Relaxed surfaces of PbSn3Te4 (Pm-3m)

Miller indices refer to the conventional cell with roughly a = 6.5 Å. A slab's termination, or an adsorbate's site, needn't be the most stable one. Unless it was free, the lattice is the bulk crystal's, which may come from another functional.

A (110) slab with N added as an adsorbate (1 N, 2 Pb, 6 Sn and 8 Te atoms, net moment 0.3 μB), relaxed in RPBE with the first 10 atoms held:
17
Lattice="6.5316 0 0 0 9.237 0 0 0 23.657" pbc="T T F"
Te 0 2.252 5.871
Sn 3.266 2.315 6.243
Sn 0 0.321 8.145
Pb 0 4.354 8.142
Te 3.266 0.067 8.185
Te 3.266 4.589 8.197
Sn 3.266 2.299 10.238
Te 0 2.276 10.425
Te 0 6.894 10.732
Sn 3.266 6.917 10.919
Sn 6.25 4.823 12.895
Te 3.307 9.215 12.939
Te 3.295 4.726 13.059
Pb 6.464 8.862 13.108
Sn 2.814 7.04 15.028
Te 6.213 6.588 15.444
N 4.46 7.13 16.207

A (110) slab with C added as an adsorbate (1 C, 2 Pb, 6 Sn and 8 Te atoms), relaxed in RPBE with the first 10 atoms held:
17
Lattice="6.5316 0 0 0 9.237 0 0 0 23.657" pbc="T T F"
Te 0 2.252 5.871
Sn 3.266 2.315 6.243
Sn 0 0.321 8.145
Pb 0 4.354 8.142
Te 3.266 0.067 8.185
Te 3.266 4.589 8.197
Sn 3.266 2.299 10.238
Te 0 2.276 10.425
Te 0 6.894 10.732
Sn 3.266 6.917 10.919
Sn 6.172 4.663 12.696
Te 3.086 4.69 12.98
Te 3.572 9.188 13.006
Pb 0.347 8.99 13.151
C 0.799 7.424 14.839
Sn 2.937 7.082 14.961
Te 6.009 5.987 15.406

A (310) slab (6 Pb, 18 Sn and 24 Te atoms), relaxed in r2SCAN+rVV10 with the first 20 atoms held:
48
Lattice="6.3748 0 0 0 20.159 0 0 0 26.5154" pbc="T T F"
Te 0 9.072 11.242
Sn 3.187 9.072 11.242
Te 0 19.151 11.242
Sn 3.187 19.151 11.242
Sn 0 6.048 12.25
Te 3.187 6.048 12.25
Pb 0 16.127 12.25
Te 3.187 16.127 12.25
Te 0 3.024 13.258
Sn 3.187 3.024 13.258
Te 0 13.103 13.258
Sn 3.187 13.103 13.258
Sn 0 0 14.266
Te 3.187 0 14.266
Pb 0 10.08 14.266
Te 3.187 10.08 14.266
Te 0 7.056 15.274
Sn 3.187 7.056 15.274
Te 0 17.135 15.274
Sn 3.187 17.135 15.274
Te 0 0.888 7.176
Sn 3.187 0.819 7.487
Te 3.187 18.179 8.329
Pb 0 8.03 8.406
Te 3.187 8.142 8.375
Sn 0 18.335 8.365
Te 0 5.159 9.288
Sn 3.187 5.35 9.349
Te 0 15.088 9.269
Sn 3.187 15.055 9.486
Pb 0 1.988 10.004
Te 3.187 1.959 10.214
Te 3.187 12.126 10.381
Sn 0 12.331 10.404
Pb 0 3.882 16.17
Te 3.187 4.004 16.159
Te 3.187 14.184 16.311
Sn 0 14.189 16.507
Sn 3.187 1.042 17.02
Te 0 0.932 17.161
Sn 3.187 10.796 17.178
Te 0 11.011 17.325
Sn 0 8.185 18.019
Te 3.187 8.012 18.114
Pb 0 17.961 18.227
Te 3.187 18.101 18.22
Sn 3.187 15.27 19.03
Te 0 15.043 19.28

A (210) slab (4 Pb, 12 Sn and 16 Te atoms), relaxed in r2SCAN+rVV10 with the first 16 atoms held:
32
Lattice="6.3748 0 0 0 14.2546 0 0 0 24.3982" pbc="T T F"
Te 0 5.702 10.061
Sn 3.187 5.702 10.061
Sn 0 12.829 10.061
Te 3.187 12.829 10.061
Pb 0 2.851 11.486
Te 3.187 2.851 11.486
Te 0 9.978 11.486
Sn 3.187 9.978 11.486
Te 0 0 12.912
Sn 3.187 0 12.912
Sn 0 7.127 12.912
Te 3.187 7.127 12.912
Te 0 4.276 14.337
Sn 3.187 4.276 14.337
Pb 0 11.404 14.337
Te 3.187 11.404 14.337
Te 0 11.594 7.338
Te 3.187 4.373 7.379
Sn 0 4.205 7.518
Sn 3.187 11.364 7.522
Te 0 1.492 8.591
Pb 0 8.842 8.627
Sn 3.187 1.74 8.693
Te 3.187 8.642 8.69
Sn 0 1.101 15.706
Te 3.187 1.328 15.693
Sn 3.187 8.219 15.696
Te 0 8.432 15.712
Sn 3.187 12.897 16.883
Te 3.187 5.58 17.048
Pb 0 5.71 16.985
Te 0 12.81 17.126

A (320) slab (6 Pb, 18 Sn and 24 Te atoms), relaxed in r2SCAN+rVV10 with the first 16 atoms held:
48
Lattice="6.3748 0 0 0 22.9848 0 0 0 24.1443" pbc="T T F"
Sn 0 7.956 10.746
Te 3.187 7.956 10.746
Te 0 19.449 10.746
Sn 3.187 19.449 10.746
Te 0 0.884 11.63
Sn 3.187 0.884 11.63
Pb 0 12.376 11.63
Te 3.187 12.376 11.63
Te 0 5.304 12.514
Sn 3.187 5.304 12.514
Sn 0 16.797 12.514
Te 3.187 16.797 12.514
Te 0 9.724 13.398
Sn 3.187 9.724 13.398
Pb 0 21.217 13.398
Te 3.187 21.217 13.398
Te 0 1.759 7.182
Te 3.187 13.344 7.253
Sn 3.187 1.73 7.422
Sn 0 13.214 7.409
Te 0 6.42 8.194
Pb 0 17.788 8.245
Te 3.187 17.816 8.196
Sn 3.187 6.273 8.349
Te 0 10.745 8.945
Sn 3.187 10.967 9.024
Te 3.187 22.277 9.043
Sn 0 22.462 9.029
Pb 0 3.679 9.589
Sn 3.187 15.169 9.579
Te 0 15.097 9.71
Te 3.187 3.601 9.752
Te 3.187 2.589 14.407
Te 0 14.057 14.429
Sn 0 2.508 14.611
Sn 3.187 13.99 14.555
Te 3.187 6.901 15.118
Sn 3.187 18.189 15.109
Te 0 18.377 15.108
Pb 0 6.733 15.185
Sn 0 11.405 15.798
Sn 3.187 22.922 15.804
Te 3.187 11.363 15.927
Te 0 22.91 16.022
Sn 3.187 4.433 16.73
Pb 0 15.929 16.831
Te 3.187 15.81 16.916
Te 0 4.264 16.985

A (211) slab (4 Pb, 12 Sn and 16 Te atoms), relaxed in r2SCAN+rVV10:
32
Lattice="9.0154 0 0 0 11.0416 0 0 0 24.8301" pbc="T T F"
Te 2.208 9.383 7.309
Sn 6.737 3.602 7.571
Te 8.935 1.866 8.402
Te 4.518 1.928 8.506
Sn 0.248 7.616 8.605
Pb 4.367 7.6 8.564
Sn 6.755 0.197 9.688
Te 2.262 5.682 9.678
Sn 2.246 10.945 9.77
Te 6.714 5.501 9.868
Pb -0.001 3.616 10.945
Sn 4.631 3.604 10.992
Te 0.015 9.198 11.104
Te 4.45 9.212 11.126
Te 6.757 1.749 12.225
Sn 2.256 7.38 12.283
Sn 6.764 7.342 12.547
Te 2.249 1.931 12.605
Te 4.522 5.524 13.726
Te 8.958 5.51 13.704
Sn 0.123 0.076 13.838
Pb 4.507 0.065 13.885
Te 2.206 9.221 14.962
Sn 2.248 3.483 15.142
Sn 6.753 3.777 15.06
Te 6.77 9.04 15.152
Sn 4.756 7.106 16.225
Te 0.01 1.753 16.324
Pb 8.875 7.122 16.266
Te 4.427 1.814 16.428
Sn 2.229 0.079 17.259
Te 6.716 5.339 17.521

A (320) slab (6 Pb, 18 Sn and 24 Te atoms), relaxed in r2SCAN+rVV10 with the first 24 atoms held:
48
Lattice="6.3748 0 0 0 22.9848 0 0 0 27.6805" pbc="T T F"
Te 0 9.724 11.63
Sn 3.187 9.724 11.63
Pb 0 21.217 11.63
Te 3.187 21.217 11.63
Sn 0 2.652 12.514
Te 3.187 2.652 12.514
Te 0 14.145 12.514
Sn 3.187 14.145 12.514
Pb 0 7.072 13.398
Te 3.187 7.072 13.398
Te 0 18.565 13.398
Sn 3.187 18.565 13.398
Te 0 0 14.282
Sn 3.187 0 14.282
Sn 0 11.492 14.282
Te 3.187 11.492 14.282
Te 0 4.42 15.166
Sn 3.187 4.42 15.166
Pb 0 15.913 15.166
Te 3.187 15.913 15.166
Te 0 8.84 16.05
Sn 3.187 8.84 16.05
Sn 0 20.333 16.05
Te 3.187 20.333 16.05
Te 3.187 22.004 7.338
Sn 0 21.975 7.571
Te 0 19.424 8.997
Sn 3.187 19.592 9.083
Te 3.187 8.058 9.159
Sn 0 7.915 9.331
Sn 3.187 0.639 9.773
Te 0 0.876 9.825
Te 0 5.314 10.691
Sn 3.187 5.584 10.781
Te 3.187 16.805 10.939
Sn 0 16.794 11.02
Te 3.187 1.746 16.786
Pb 0 1.774 16.764
Sn 3.187 12.954 16.892
Te 0 13.166 16.912
Te 0 17.767 17.818
Sn 3.187 17.931 17.894
Pb 0 10.602 18.473
Te 3.187 10.481 18.565
Sn 3.187 21.956 18.578
Te 0 22.051 18.622
Pb 0 19.526 20.243
Te 3.187 19.529 20.371

A (211) slab (4 Pb, 12 Sn and 16 Te atoms), relaxed in r2SCAN+rVV10 with the first 12 atoms held:
32
Lattice="9.0154 0 0 0 11.0416 0 0 0 27.4326" pbc="T T F"
Te 0 1.84 12.415
Te 4.508 1.84 12.415
Pb 0 7.361 12.415
Sn 4.508 7.361 12.415
Sn 2.254 0 13.716
Sn 6.762 0 13.716
Te 2.254 5.521 13.716
Te 6.762 5.521 13.716
Sn 0 3.681 15.018
Pb 4.508 3.681 15.018
Te 0 9.201 15.018
Te 4.508 9.201 15.018
Te 0 9.133 7.293
Sn 2.022 7.427 8.657
Sn 6.994 7.427 8.657
Te 0 5.538 9.741
Sn 0 10.698 9.739
Te 4.508 5.568 10.001
Te 2.265 9.224 11.008
Te 6.751 9.224 11.008
Sn 2.414 3.82 11.302
Sn 6.601 3.82 11.302
Te 2.234 1.789 16.216
Te 6.781 1.789 16.216
Sn 2.425 7.483 16.514
Sn 6.59 7.483 16.514
Pb 0 11.03 17.421
Sn 4.508 10.923 17.522
Te 4.508 5.609 17.679
Te 2.315 9.22 18.918
Te 6.7 9.22 18.918
Pb 4.508 7.493 20.002

A (311) slab (6 Pb, 18 Sn and 24 Te atoms), relaxed in r2SCAN+rVV10 with the first 20 atoms held:
48
Lattice="9.0154 0 0 4.5077 14.9503 0 0 0 25.9525" pbc="T T F"
Te 2.254 4.757 11.054
Te 6.762 4.757 11.054
Te 4.508 12.232 11.054
Te 9.015 12.232 11.054
Sn 4.508 2.718 12.015
Pb 9.015 2.718 12.015
Sn 6.762 10.193 12.015
Sn 11.269 10.193 12.015
Te 2.254 0.68 12.976
Te 6.762 0.68 12.976
Te 4.508 8.155 12.976
Te 9.015 8.155 12.976
Sn 2.254 6.116 13.937
Sn 6.762 6.116 13.937
Sn 4.508 13.591 13.937
Pb 9.015 13.591 13.937
Te 4.508 4.077 14.898
Te 9.015 4.077 14.898
Te 6.762 11.553 14.898
Te 11.269 11.553 14.898
Te 8.98 5.514 7.319
Te 11.279 13.052 7.273
Sn 1.996 3.621 8.318
Sn 6.999 3.55 8.337
Pb 9.148 11.045 8.258
Sn 4.223 11.139 8.314
Te 9.04 1.488 9.016
Te 11.259 9.009 9.079
Te 6.804 8.892 9.24
Te 4.521 1.386 9.272
Sn 8.881 6.872 9.916
Sn 11.154 14.316 9.899
Pb 4.566 6.958 10.194
Sn 6.894 14.484 10.252
Sn 6.608 1.83 15.706
Sn 8.855 9.288 15.707
Sn 2.379 1.987 16.076
Pb 4.549 9.473 16.078
Te 6.789 7.399 16.691
Te 4.513 0.027 16.78
Te 4.513 14.808 16.83
Te 2.223 7.295 16.86
Sn 4.243 5.232 17.632
Sn 11.525 12.724 17.629
Sn 6.533 12.755 17.625
Pb 9.167 5.201 17.698
Te 2.323 3.271 18.692
Te 4.527 10.905 18.748
